Relaxed structures from a DFT study of HfCl4 adsorbed on TiN(111), with a full layer of F in the places of the next N

They can include metastable forms and reference structures, such as a clean host or a free molecule. Learned potentials proposed many of the starting structures, and made any amorphous part.

A slab (Cl4F12HfN36O12Ti48), relaxed in r2SCAN+rVV10 with the first 48 atoms held:
113
Lattice="10.3475 0 0 -5.1737 8.9612 0 0 0 30" pbc="T T F"
O 1.725 0 5
O 6.898 0 5
O -0.862 1.494 5
O 4.311 1.494 5
O 1.725 2.987 5
O 6.898 2.987 5
O -0.862 4.481 5
O 4.311 4.481 5
O -3.449 5.974 5
O 1.725 5.974 5
O -0.862 7.468 5
O 4.311 7.468 5
Ti 3.449 0 5.95
Ti 8.623 0 5.95
Ti 0.862 1.494 5.95
Ti 6.036 1.494 5.95
Ti -1.725 2.987 5.95
Ti 3.449 2.987 5.95
Ti 0.862 4.481 5.95
Ti 6.036 4.481 5.95
Ti -1.725 5.974 5.95
Ti 3.449 5.974 5.95
Ti -4.311 7.468 5.95
Ti 0.862 7.468 5.95
N 0 0 7.17
N 5.174 0 7.17
N 2.587 1.494 7.17
N 7.761 1.494 7.17
N 0 2.987 7.17
N 5.174 2.987 7.17
N -2.587 4.481 7.17
N 2.587 4.481 7.17
N 0 5.974 7.17
N 5.174 5.974 7.17
N -2.587 7.468 7.17
N 2.587 7.468 7.17
Ti 1.725 0 8.389
Ti 6.898 0 8.389
Ti -0.862 1.494 8.389
Ti 4.311 1.494 8.389
Ti 1.725 2.987 8.389
Ti 6.898 2.987 8.389
Ti -0.862 4.481 8.389
Ti 4.311 4.481 8.389
Ti -3.449 5.974 8.389
Ti 1.725 5.974 8.389
Ti -0.862 7.468 8.389
Ti 4.311 7.468 8.389
N 3.447 0.006 9.625
N 8.624 0.002 9.617
N 0.869 1.494 9.625
N 6.039 1.498 9.635
N -1.727 2.993 9.625
N 3.448 2.988 9.617
N 0.865 4.485 9.636
N 6.042 4.482 9.625
N -1.724 5.974 9.617
N 3.447 5.98 9.625
N -4.309 7.473 9.635
N 0.868 7.469 9.625
Ti 10.334 0.013 10.875
Ti 2.595 1.509 10.876
Ti 7.779 1.488 10.874
Ti -0.008 2.973 10.863
Ti 5.158 3.001 10.867
Ti -2.578 4.496 10.876
Ti 2.605 4.475 10.875
Ti -0.014 5.987 10.874
Ti 5.167 5.961 10.869
Ti -2.567 7.461 10.867
Ti 2.596 7.484 10.868
Ti -0.008 8.949 10.869
N 9.483 1.491 12.031
N 4.309 4.478 12.031
N -0.863 7.464 12.031
N 1.728 0.012 12.116
N 4.299 1.499 12.092
N 1.736 2.981 12.095
N 6.906 2.996 12.116
N -0.874 4.488 12.095
N -3.438 5.966 12.092
N 1.729 5.983 12.115
N 4.301 7.475 12.094
N 1.736 8.956 12.094
Ti 8.651 0.048 13.178
Ti 0.795 1.528 13.185
Ti 6.019 1.474 13.171
Ti -1.662 2.946 13.185
Ti 3.482 3.034 13.179
Ti 0.846 4.453 13.175
Ti 5.97 4.504 13.18
Ti 3.505 5.937 13.178
Ti -1.7 6.026 13.179
Ti 6.027 7.443 13.171
Ti 0.802 7.497 13.178
Ti -1.672 8.916 13.18
F 2.59 1.492 14.347
F 7.757 4.483 14.347
F 7.733 1.51 14.424
F 5.192 2.978 14.437
F 2.571 4.502 14.423
F 0.026 5.971 14.423
F -2.605 7.479 14.438
F 2.59 7.474 14.355
F -5.147 8.946 14.424
F 5.185 0.021 14.48
F 0.012 3.009 14.522
F 5.186 5.994 14.48
Cl 9.245 1.085 17.232
Cl 2.186 2.976 17.222
Cl -1.112 4.879 17.221
Hf -0.006 2.986 17.928
Cl -0.002 2.995 20.226

A slab (Cl4F12HfN36O12Ti48), relaxed in r2SCAN+rVV10 with the first 48 atoms held:
113
Lattice="10.3475 0 0 -5.1737 8.9612 0 0 0 30" pbc="T T F"
O 1.725 0 5
O 6.898 0 5
O -0.862 1.494 5
O 4.311 1.494 5
O 1.725 2.987 5
O 6.898 2.987 5
O -0.862 4.481 5
O 4.311 4.481 5
O -3.449 5.974 5
O 1.725 5.974 5
O -0.862 7.468 5
O 4.311 7.468 5
Ti 3.449 0 5.95
Ti 8.623 0 5.95
Ti 0.862 1.494 5.95
Ti 6.036 1.494 5.95
Ti -1.725 2.987 5.95
Ti 3.449 2.987 5.95
Ti 0.862 4.481 5.95
Ti 6.036 4.481 5.95
Ti -1.725 5.974 5.95
Ti 3.449 5.974 5.95
Ti -4.311 7.468 5.95
Ti 0.862 7.468 5.95
N 0 0 7.17
N 5.174 0 7.17
N 2.587 1.494 7.17
N 7.761 1.494 7.17
N 0 2.987 7.17
N 5.174 2.987 7.17
N -2.587 4.481 7.17
N 2.587 4.481 7.17
N 0 5.974 7.17
N 5.174 5.974 7.17
N -2.587 7.468 7.17
N 2.587 7.468 7.17
Ti 1.725 0 8.389
Ti 6.898 0 8.389
Ti -0.862 1.494 8.389
Ti 4.311 1.494 8.389
Ti 1.725 2.987 8.389
Ti 6.898 2.987 8.389
Ti -0.862 4.481 8.389
Ti 4.311 4.481 8.389
Ti -3.449 5.974 8.389
Ti 1.725 5.974 8.389
Ti -0.862 7.468 8.389
Ti 4.311 7.468 8.389
N 3.452 0.004 9.636
N 8.629 0.001 9.625
N 0.862 1.494 9.617
N 6.033 1.499 9.624
N -1.722 2.992 9.636
N 3.456 2.988 9.625
N 0.86 4.487 9.625
N 6.036 4.481 9.617
N -1.718 5.975 9.626
N 3.452 5.979 9.636
N -4.314 7.473 9.625
N 0.863 7.468 9.617
Ti 0.009 0.015 10.873
Ti 2.572 1.507 10.872
Ti 7.752 1.48 10.867
Ti 0.019 2.983 10.872
Ti 5.183 3.002 10.873
Ti 2.58 4.467 10.868
Ti 7.746 4.495 10.873
Ti 0.009 5.989 10.873
Ti 5.194 5.969 10.872
Ti -2.595 7.454 10.868
Ti 2.573 7.482 10.872
Ti 0.019 8.955 10.873
N 1.723 2.985 12.029
N 6.897 5.972 12.035
N 1.723 8.959 12.029
N 1.713 0.006 12.095
N -0.852 1.488 12.097
N 4.317 1.503 12.114
N 6.887 2.992 12.095
N -0.855 4.491 12.115
N 4.322 4.474 12.097
N 1.714 5.98 12.095
N -0.85 7.461 12.097
N 4.317 7.478 12.115
Ti 8.557 0.026 13.182
Ti 6.09 1.449 13.182
Ti 0.893 1.545 13.179
Ti 3.383 3.01 13.182
Ti 8.609 2.967 13.173
Ti 0.918 4.437 13.182
Ti 6.065 4.528 13.179
Ti -1.785 5.999 13.181
Ti 3.437 5.954 13.173
Ti -4.259 7.428 13.182
Ti 0.895 7.518 13.179
Ti -1.739 8.94 13.173
F -0.002 0.012 14.347
F 5.172 2.983 14.346
F 0.011 5.979 14.347
F 5.155 0.009 14.434
F 2.606 1.482 14.438
F -0.019 2.999 14.434
F -2.569 4.475 14.439
F 5.16 5.986 14.437
F 2.608 7.458 14.437
F 7.773 1.516 14.484
F 2.602 4.502 14.483
F -2.576 7.484 14.486
Cl 5.815 4.108 17.244
Cl -1.258 5.982 17.269
Cl -4.525 7.88 17.264
Hf -3.44 5.987 18.003
Cl -3.451 5.976 20.302

A slab (Cl4F12HfN36O12Ti48), relaxed in r2SCAN+rVV10 with the first 48 atoms held:
113
Lattice="10.3475 0 0 -5.1737 8.9612 0 0 0 30" pbc="T T F"
O 1.725 0 5
O 6.898 0 5
O -0.862 1.494 5
O 4.311 1.494 5
O 1.725 2.987 5
O 6.898 2.987 5
O -0.862 4.481 5
O 4.311 4.481 5
O -3.449 5.974 5
O 1.725 5.974 5
O -0.862 7.468 5
O 4.311 7.468 5
Ti 3.449 0 5.95
Ti 8.623 0 5.95
Ti 0.862 1.494 5.95
Ti 6.036 1.494 5.95
Ti -1.725 2.987 5.95
Ti 3.449 2.987 5.95
Ti 0.862 4.481 5.95
Ti 6.036 4.481 5.95
Ti -1.725 5.974 5.95
Ti 3.449 5.974 5.95
Ti -4.311 7.468 5.95
Ti 0.862 7.468 5.95
N 0 0 7.17
N 5.174 0 7.17
N 2.587 1.494 7.17
N 7.761 1.494 7.17
N 0 2.987 7.17
N 5.174 2.987 7.17
N -2.587 4.481 7.17
N 2.587 4.481 7.17
N 0 5.974 7.17
N 5.174 5.974 7.17
N -2.587 7.468 7.17
N 2.587 7.468 7.17
Ti 1.725 0 8.389
Ti 6.898 0 8.389
Ti -0.862 1.494 8.389
Ti 4.311 1.494 8.389
Ti 1.725 2.987 8.389
Ti 6.898 2.987 8.389
Ti -0.862 4.481 8.389
Ti 4.311 4.481 8.389
Ti -3.449 5.974 8.389
Ti 1.725 5.974 8.389
Ti -0.862 7.468 8.389
Ti 4.311 7.468 8.389
N 3.447 0.006 9.625
N 8.623 0 9.617
N 0.869 1.495 9.625
N 6.039 1.498 9.636
N -1.726 2.993 9.625
N 3.45 2.988 9.617
N 0.865 4.485 9.636
N 6.042 4.482 9.625
N -1.724 5.974 9.617
N 3.447 5.98 9.625
N -4.309 7.472 9.635
N 0.868 7.469 9.625
Ti 10.333 0.014 10.872
Ti 2.595 1.508 10.873
Ti 7.78 1.488 10.872
Ti -0.007 2.974 10.868
Ti 5.16 3.001 10.872
Ti -2.578 4.495 10.873
Ti 2.606 4.476 10.872
Ti -0.014 5.988 10.872
Ti 5.166 5.96 10.867
Ti -2.568 7.462 10.872
Ti 2.595 7.482 10.873
Ti -0.008 8.948 10.867
N 9.485 1.49 12.03
N 4.311 4.48 12.029
N -0.865 7.465 12.029
N 1.731 0.011 12.114
N 4.3 1.5 12.096
N 1.736 2.981 12.096
N 6.904 2.997 12.115
N -0.873 4.486 12.096
N -3.437 5.966 12.095
N 1.73 5.984 12.115
N 4.299 7.474 12.095
N 1.735 8.954 12.096
Ti 8.652 0.051 13.179
Ti 0.798 1.519 13.182
Ti 6.024 1.472 13.173
Ti -1.669 2.941 13.181
Ti 3.48 3.041 13.177
Ti 0.85 4.459 13.173
Ti 5.972 4.506 13.182
Ti 3.503 5.931 13.182
Ti -1.694 6.025 13.179
Ti 6.024 7.447 13.166
Ti 0.795 7.493 13.181
Ti -1.67 8.918 13.181
F 2.594 1.505 14.342
F -2.58 4.479 14.344
F 2.582 7.472 14.346
F 7.742 1.504 14.436
F 5.194 2.978 14.436
F 2.569 4.493 14.436
F 0.019 5.963 14.436
F -2.612 7.481 14.436
F -5.15 8.946 14.437
F 5.185 0.022 14.483
F 0.013 3.008 14.483
F 5.19 6.002 14.483
Cl 2.008 0.455 17.264
Cl -3.144 5.643 17.262
Cl 3.922 7.517 17.259
Hf -4.246 7.524 18.004
Cl -4.246 7.524 20.303

A slab (Cl4F12HfN36O12Ti48), relaxed in r2SCAN+rVV10 with the first 48 atoms held:
113
Lattice="10.3475 0 0 -5.1737 8.9612 0 0 0 30" pbc="T T F"
O 1.725 0 5
O 6.898 0 5
O -0.862 1.494 5
O 4.311 1.494 5
O 1.725 2.987 5
O 6.898 2.987 5
O -0.862 4.481 5
O 4.311 4.481 5
O -3.449 5.974 5
O 1.725 5.974 5
O -0.862 7.468 5
O 4.311 7.468 5
Ti 3.449 0 5.95
Ti 8.623 0 5.95
Ti 0.862 1.494 5.95
Ti 6.036 1.494 5.95
Ti -1.725 2.987 5.95
Ti 3.449 2.987 5.95
Ti 0.862 4.481 5.95
Ti 6.036 4.481 5.95
Ti -1.725 5.974 5.95
Ti 3.449 5.974 5.95
Ti -4.311 7.468 5.95
Ti 0.862 7.468 5.95
N 0 0 7.17
N 5.174 0 7.17
N 2.587 1.494 7.17
N 7.761 1.494 7.17
N 0 2.987 7.17
N 5.174 2.987 7.17
N -2.587 4.481 7.17
N 2.587 4.481 7.17
N 0 5.974 7.17
N 5.174 5.974 7.17
N -2.587 7.468 7.17
N 2.587 7.468 7.17
Ti 1.725 0 8.389
Ti 6.898 0 8.389
Ti -0.862 1.494 8.389
Ti 4.311 1.494 8.389
Ti 1.725 2.987 8.389
Ti 6.898 2.987 8.389
Ti -0.862 4.481 8.389
Ti 4.311 4.481 8.389
Ti -3.449 5.974 8.389
Ti 1.725 5.974 8.389
Ti -0.862 7.468 8.389
Ti 4.311 7.468 8.389
N 3.439 0.002 9.617
N 8.618 0.005 9.626
N 0.865 1.498 9.636
N 6.043 1.496 9.623
N -1.718 2.979 9.616
N 3.448 2.991 9.626
N 0.867 4.481 9.625
N 6.039 4.485 9.632
N -1.726 5.981 9.623
N 3.455 5.985 9.617
N -4.305 7.466 9.626
N 0.865 7.473 9.632
Ti 5.148 0.017 10.841
Ti -2.559 4.467 10.839
Ti 2.601 4.505 10.84
Ti 5.164 8.943 10.833
Ti 2.601 1.492 10.887
Ti 7.766 1.506 10.887
Ti -0.008 2.999 10.886
Ti 5.168 2.977 10.877
Ti -0.006 5.964 10.876
Ti 5.165 5.983 10.884
Ti -2.579 7.48 10.887
Ti 2.599 7.464 10.885
N 4.307 1.49 12.035
N -0.861 4.476 12.032
N 4.314 7.473 12.049
N 6.915 0.006 12.113
N 9.479 1.502 12.096
N 1.723 2.985 12.117
N 6.905 2.978 12.077
N 4.305 4.487 12.085
N -3.452 5.992 12.112
N 1.736 5.972 12.086
N -0.873 7.47 12.078
N -3.44 8.96 12.096
Ti 3.501 0.032 13.176
Ti 0.82 1.423 13.229
Ti 5.973 1.502 13.174
Ti 3.497 2.964 13.166
Ti -1.724 3.052 13.174
Ti 0.819 4.512 13.166
Ti 6.046 4.452 13.162
Ti -1.685 5.924 13.171
Ti 3.467 6 13.173
Ti 0.833 7.461 13.162
Ti 5.967 7.543 13.235
Ti 3.547 8.941 13.234
F 7.73 1.534 14.342
F 2.615 1.522 14.41
F 0.01 3.028 14.409
F 2.586 4.478 14.363
F 7.743 4.5 14.445
F 5.2 5.919 14.401
F -2.543 7.45 14.353
F 2.531 7.451 14.403
F 0.018 8.951 14.44
F 5.185 3.003 14.458
F 0.008 5.992 14.462
Cl -0.003 0.005 15.102
F 7.136 0.087 16.693
Cl 3.601 6.053 17.215
Hf 2.881 8.097 18.02
Cl 9.821 0.406 18.79
Cl 1.397 7.739 19.745

A slab (Cl4F12HfN36O12Ti48), relaxed in r2SCAN+rVV10 with the first 48 atoms held:
113
Lattice="10.3475 0 0 -5.1737 8.9612 0 0 0 30" pbc="T T F"
O 1.725 0 5
O 6.898 0 5
O -0.862 1.494 5
O 4.311 1.494 5
O 1.725 2.987 5
O 6.898 2.987 5
O -0.862 4.481 5
O 4.311 4.481 5
O -3.449 5.974 5
O 1.725 5.974 5
O -0.862 7.468 5
O 4.311 7.468 5
Ti 3.449 0 5.95
Ti 8.623 0 5.95
Ti 0.862 1.494 5.95
Ti 6.036 1.494 5.95
Ti -1.725 2.987 5.95
Ti 3.449 2.987 5.95
Ti 0.862 4.481 5.95
Ti 6.036 4.481 5.95
Ti -1.725 5.974 5.95
Ti 3.449 5.974 5.95
Ti -4.311 7.468 5.95
Ti 0.862 7.468 5.95
N 0 0 7.17
N 5.174 0 7.17
N 2.587 1.494 7.17
N 7.761 1.494 7.17
N 0 2.987 7.17
N 5.174 2.987 7.17
N -2.587 4.481 7.17
N 2.587 4.481 7.17
N 0 5.974 7.17
N 5.174 5.974 7.17
N -2.587 7.468 7.17
N 2.587 7.468 7.17
Ti 1.725 0 8.389
Ti 6.898 0 8.389
Ti -0.862 1.494 8.389
Ti 4.311 1.494 8.389
Ti 1.725 2.987 8.389
Ti 6.898 2.987 8.389
Ti -0.862 4.481 8.389
Ti 4.311 4.481 8.389
Ti -3.449 5.974 8.389
Ti 1.725 5.974 8.389
Ti -0.862 7.468 8.389
Ti 4.311 7.468 8.389
N 3.45 0.011 9.624
N 0.874 1.495 9.627
N 6.04 1.502 9.634
N 3.452 2.996 9.626
N 8.615 2.99 9.616
N 0.871 4.486 9.629
N 6.039 4.479 9.635
N -1.734 5.974 9.612
N 3.452 5.965 9.623
N -4.305 7.465 9.633
N 0.87 7.477 9.625
N 3.453 8.957 9.614
Ti -0.02 2.983 10.843
Ti -0.027 5.994 10.842
Ti 5.166 0.001 10.877
Ti 10.338 0.001 10.875
Ti 2.611 1.516 10.866
Ti 7.784 1.486 10.856
Ti 5.156 2.993 10.886
Ti -2.575 4.479 10.89
Ti 2.597 4.475 10.893
Ti 5.16 5.975 10.853
Ti -2.56 7.474 10.858
Ti 2.609 7.462 10.853
N 9.475 1.482 12.027
N -0.874 4.486 12.034
N 4.309 7.446 12.042
N -0.863 7.482 12.027
N 6.895 0.034 12.111
N 4.301 1.515 12.092
N 1.767 2.989 12.121
N 6.922 2.995 12.115
N 4.296 4.465 12.076
N 1.746 5.99 12.098
N 6.904 5.951 12.12
N -3.451 8.944 12.103
Ti 0.803 1.511 13.148
Ti 0.799 4.493 13.147
Ti 3.507 8.94 13.147
Ti 5.999 1.571 13.238
Ti -1.632 2.962 13.168
Ti -1.642 6.004 13.153
Ti 3.553 5.966 13.235
Ti 5.975 7.405 13.217
Ti 0.815 7.484 13.156
Ti -1.678 8.947 13.164
Ti 3.519 2.992 13.324
Ti 5.977 4.462 13.27
F 2.482 1.371 14.336
F -2.445 4.532 14.316
F 2.445 4.593 14.34
F 2.553 7.494 14.35
F 0.025 0.032 14.417
F 5.202 0.014 14.449
F 7.878 1.41 14.358
F 0.029 5.996 14.434
F -2.553 7.475 14.368
F 0.041 3.001 14.45
F 6.128 2.954 14.841
Cl 5.187 5.95 15.113
F 3.878 2.999 15.409
Hf 5.302 3.082 16.826
Cl 7.35 4.035 17.407
Cl 5.423 0.896 17.518
Cl 3.888 4.179 18.292

A slab (Cl4F12HfN36O12Ti48), relaxed in rev-vdW-DF2 with the first 48 atoms held:
113
Lattice="10.362 0 0 -5.181 8.9737 0 0 0 30.042" pbc="T T F"
O 1.727 0 5.007
O 6.908 0 5.007
O -0.863 1.496 5.007
O 4.317 1.496 5.007
O 1.727 2.991 5.007
O 6.908 2.991 5.007
O -0.863 4.487 5.007
O 4.317 4.487 5.007
O -3.454 5.982 5.007
O 1.727 5.982 5.007
O -0.863 7.479 5.007
O 4.317 7.479 5.007
Ti 3.454 0 5.958
Ti 8.635 0 5.958
Ti 0.863 1.496 5.958
Ti 6.045 1.496 5.958
Ti -1.727 2.991 5.958
Ti 3.454 2.991 5.958
Ti 0.863 4.487 5.958
Ti 6.045 4.487 5.958
Ti -1.727 5.982 5.958
Ti 3.454 5.982 5.958
Ti -4.317 7.479 5.958
Ti 0.863 7.479 5.958
N 0 0 7.18
N 5.181 0 7.18
N 2.591 1.496 7.18
N 7.772 1.496 7.18
N 0 2.991 7.18
N 5.181 2.991 7.18
N -2.591 4.487 7.18
N 2.591 4.487 7.18
N 0 5.982 7.18
N 5.181 5.982 7.18
N -2.591 7.479 7.18
N 2.591 7.479 7.18
Ti 1.727 0 8.401
Ti 6.908 0 8.401
Ti -0.863 1.496 8.401
Ti 4.317 1.496 8.401
Ti 1.727 2.991 8.401
Ti 6.908 2.991 8.401
Ti -0.863 4.487 8.401
Ti 4.317 4.487 8.401
Ti -3.454 5.982 8.401
Ti 1.727 5.982 8.401
Ti -0.863 7.479 8.401
Ti 4.317 7.479 8.401
N 3.459 0.001 9.639
N 8.637 0.004 9.647
N 0.862 1.501 9.639
N 6.045 1.497 9.633
N -1.722 2.992 9.64
N 3.457 2.995 9.647
N 0.863 4.488 9.633
N 6.042 4.492 9.64
N -1.725 5.986 9.648
N 3.459 5.984 9.639
N -4.317 7.479 9.633
N 0.862 7.483 9.639
Ti 5.188 0.012 10.884
Ti 2.585 1.485 10.881
Ti 7.76 1.506 10.886
Ti 0.006 3.004 10.888
Ti 5.196 2.987 10.886
Ti 2.579 4.498 10.882
Ti 7.765 4.476 10.879
Ti 0.014 5.978 10.886
Ti 5.188 5.995 10.888
Ti -2.602 7.489 10.886
Ti 2.584 7.468 10.881
Ti -5.166 8.97 10.882
N 6.9 0.004 12.107
N -0.861 1.505 12.128
N 4.325 1.491 12.107
N 1.719 2.995 12.107
N 6.907 2.99 12.06
N -0.855 4.482 12.11
N 4.324 4.494 12.128
N 1.726 5.982 12.058
N 6.899 5.988 12.11
N -0.86 7.485 12.127
N 4.325 7.473 12.106
N -3.455 8.973 12.058
Ti 3.405 0.021 13.196
Ti 0.905 1.461 13.197
Ti 6.065 1.532 13.193
Ti 3.442 2.974 13.192
Ti 8.584 3.015 13.2
Ti 0.89 4.524 13.194
Ti 6.09 4.455 13.2
Ti -1.739 5.962 13.194
Ti 3.403 6.002 13.197
Ti 0.906 7.447 13.196
Ti -4.299 7.52 13.194
Ti 3.445 8.954 13.192
F 5.183 0.003 14.402
F 0.008 2.998 14.395
F 5.182 5.993 14.395
F 10.349 0.011 14.468
F 2.598 1.51 14.502
F 7.78 1.485 14.458
F 5.167 2.994 14.459
F -2.581 4.504 14.526
F 2.606 4.481 14.468
F -0.007 5.989 14.459
F -2.581 7.475 14.459
F 2.599 7.492 14.502
Cl -1.48 2.63 17.359
Cl 5.595 4.536 17.356
Cl -1.475 6.426 17.41
Hf -2.581 4.52 18.108
Cl 7.76 4.487 20.415

A slab (Cl4F12HfN36O12Ti48), relaxed in vdW-DF2 with the first 48 atoms held:
113
Lattice="10.6041 0 0 -5.3021 9.1834 0 0 0 30.744" pbc="T T F"
O 1.768 0 5.124
O 7.069 0 5.124
O -0.883 1.531 5.124
O 4.418 1.531 5.124
O 1.768 3.061 5.124
O 7.069 3.061 5.124
O -0.883 4.592 5.124
O 4.418 4.592 5.124
O -3.535 6.122 5.124
O 1.768 6.122 5.124
O -0.883 7.653 5.124
O 4.418 7.653 5.124
Ti 3.534 0 6.098
Ti 8.837 0 6.098
Ti 0.883 1.531 6.098
Ti 6.186 1.531 6.098
Ti -1.768 3.061 6.098
Ti 3.534 3.061 6.098
Ti 0.883 4.592 6.098
Ti 6.186 4.592 6.098
Ti -1.768 6.122 6.098
Ti 3.534 6.122 6.098
Ti -4.418 7.653 6.098
Ti 0.883 7.653 6.098
N 0 0 7.348
N 5.302 0 7.348
N 2.651 1.531 7.348
N 7.953 1.531 7.348
N 0 3.061 7.348
N 5.302 3.061 7.348
N -2.651 4.592 7.348
N 2.651 4.592 7.348
N 0 6.122 7.348
N 5.302 6.122 7.348
N -2.651 7.653 7.348
N 2.651 7.653 7.348
Ti 1.768 0 8.597
Ti 7.069 0 8.597
Ti -0.883 1.531 8.597
Ti 4.418 1.531 8.597
Ti 1.768 3.061 8.597
Ti 7.069 3.061 8.597
Ti -0.883 4.592 8.597
Ti 4.418 4.592 8.597
Ti -3.535 6.122 8.597
Ti 1.768 6.122 8.597
Ti -0.883 7.653 8.597
Ti 4.418 7.653 8.597
N 3.538 0.001 9.861
N 8.838 0.004 9.867
N 0.882 1.535 9.861
N 6.186 1.532 9.855
N -1.763 3.062 9.862
N 3.537 3.065 9.867
N 0.883 4.593 9.855
N 6.184 4.596 9.862
N -1.766 6.126 9.868
N 3.539 6.124 9.861
N -4.417 7.653 9.855
N 0.883 7.656 9.861
Ti 5.308 0.011 11.131
Ti 2.646 1.522 11.137
Ti 7.943 1.539 11.14
Ti 0.006 3.073 11.143
Ti 5.315 3.057 11.14
Ti 2.64 4.602 11.13
Ti 7.948 4.582 11.127
Ti 0.012 6.118 11.141
Ti 5.309 6.134 11.143
Ti 2.646 7.645 11.137
Ti -2.662 7.662 11.141
Ti -5.288 9.179 11.13
N 7.064 0.003 12.387
N -0.883 1.538 12.409
N 4.424 1.528 12.387
N 1.762 3.064 12.387
N 7.068 3.059 12.359
N -0.876 4.589 12.39
N 4.424 4.596 12.409
N 1.766 6.121 12.357
N 7.063 6.128 12.39
N 4.423 7.65 12.386
N -0.881 7.657 12.409
N -3.535 9.182 12.357
Ti 3.501 0.021 13.499
Ti 0.916 1.505 13.5
Ti 6.197 1.551 13.495
Ti 3.522 3.046 13.496
Ti 8.797 3.089 13.504
Ti 0.907 4.616 13.497
Ti 6.229 4.571 13.504
Ti -1.781 6.099 13.498
Ti 3.497 6.138 13.5
Ti 0.918 7.634 13.499
Ti -4.41 7.685 13.497
Ti 3.529 9.165 13.496
F 5.303 0.001 14.729
F 0.008 3.067 14.718
F 5.302 6.132 14.718
F 10.594 0.01 14.775
F 2.656 1.541 14.804
F 7.957 1.523 14.759
F 5.293 3.061 14.76
F -2.643 4.605 14.84
F 2.665 4.588 14.774
F -0.002 6.126 14.76
F -2.647 7.653 14.759
F 2.657 7.662 14.804
Cl -1.526 2.686 17.646
Cl 5.734 4.62 17.645
Cl -1.525 6.547 17.673
Hf -2.644 4.612 18.394
Cl 7.949 4.595 20.738

A slab (Cl4F12HfN36O12Ti48), relaxed in rev-vdW-DF2 with the first 48 atoms held:
113
Lattice="10.362 0 0 -5.181 8.9737 0 0 0 30.042" pbc="T T F"
O 1.727 0 5.007
O 6.908 0 5.007
O -0.863 1.496 5.007
O 4.317 1.496 5.007
O 1.727 2.991 5.007
O 6.908 2.991 5.007
O -0.863 4.487 5.007
O 4.317 4.487 5.007
O -3.454 5.982 5.007
O 1.727 5.982 5.007
O -0.863 7.479 5.007
O 4.317 7.479 5.007
Ti 3.454 0 5.958
Ti 8.635 0 5.958
Ti 0.863 1.496 5.958
Ti 6.045 1.496 5.958
Ti -1.727 2.991 5.958
Ti 3.454 2.991 5.958
Ti 0.863 4.487 5.958
Ti 6.045 4.487 5.958
Ti -1.727 5.982 5.958
Ti 3.454 5.982 5.958
Ti -4.317 7.479 5.958
Ti 0.863 7.479 5.958
N 0 0 7.18
N 5.181 0 7.18
N 2.591 1.496 7.18
N 7.772 1.496 7.18
N 0 2.991 7.18
N 5.181 2.991 7.18
N -2.591 4.487 7.18
N 2.591 4.487 7.18
N 0 5.982 7.18
N 5.181 5.982 7.18
N -2.591 7.479 7.18
N 2.591 7.479 7.18
Ti 1.727 0 8.401
Ti 6.908 0 8.401
Ti -0.863 1.496 8.401
Ti 4.317 1.496 8.401
Ti 1.727 2.991 8.401
Ti 6.908 2.991 8.401
Ti -0.863 4.487 8.401
Ti 4.317 4.487 8.401
Ti -3.454 5.982 8.401
Ti 1.727 5.982 8.401
Ti -0.863 7.479 8.401
Ti 4.317 7.479 8.401
N 3.447 0.002 9.632
N 8.632 0.005 9.641
N 0.866 1.499 9.65
N 6.051 1.497 9.638
N -1.722 2.986 9.631
N 3.452 2.995 9.64
N 0.868 4.487 9.639
N 6.047 4.492 9.646
N -1.729 5.989 9.639
N 3.459 5.991 9.632
N -4.312 7.478 9.641
N 0.866 7.483 9.646
Ti 5.16 0.013 10.864
Ti 2.603 1.492 10.895
Ti 7.779 1.507 10.898
Ti -0.009 3.001 10.895
Ti 5.175 2.981 10.883
Ti -2.569 4.475 10.863
Ti 2.602 4.508 10.865
Ti -0.005 5.972 10.883
Ti 5.172 5.993 10.894
Ti -2.585 7.491 10.897
Ti 2.604 7.475 10.894
Ti 5.174 8.961 10.862
N 6.919 0.006 12.13
N 4.314 1.494 12.057
N 9.493 1.501 12.113
N 1.727 2.993 12.131
N 6.916 2.984 12.095
N -0.862 4.483 12.056
N 4.313 4.494 12.101
N -3.455 5.996 12.129
N 1.737 5.982 12.1
N -0.874 7.482 12.096
N 4.32 7.482 12.07
N -3.449 8.971 12.111
Ti 3.489 0.032 13.193
Ti 0.835 1.446 13.233
Ti 5.99 1.512 13.192
Ti -1.72 3.042 13.194
Ti 3.5 2.971 13.188
Ti 0.825 4.518 13.187
Ti 6.047 4.458 13.184
Ti -1.686 5.942 13.19
Ti 3.47 6.009 13.193
Ti 0.839 7.464 13.184
Ti 5.988 7.53 13.239
Ti 3.526 8.951 13.237
F 7.739 1.528 14.393
F 0.011 3.036 14.449
F 2.591 4.489 14.404
F 5.202 5.928 14.441
F -2.547 7.46 14.396
F 2.538 7.463 14.446
F 2.621 1.528 14.45
F 5.189 3.004 14.494
F 7.759 4.502 14.47
F 0.007 5.997 14.497
F 0.009 8.967 14.458
Cl 0.003 0.008 15.087
F 1.682 8.92 16.905
Cl 3.738 6.189 17.405
Hf 2.796 8.147 18.214
Cl 9.624 0.699 18.782
Cl 1.502 7.666 20.071
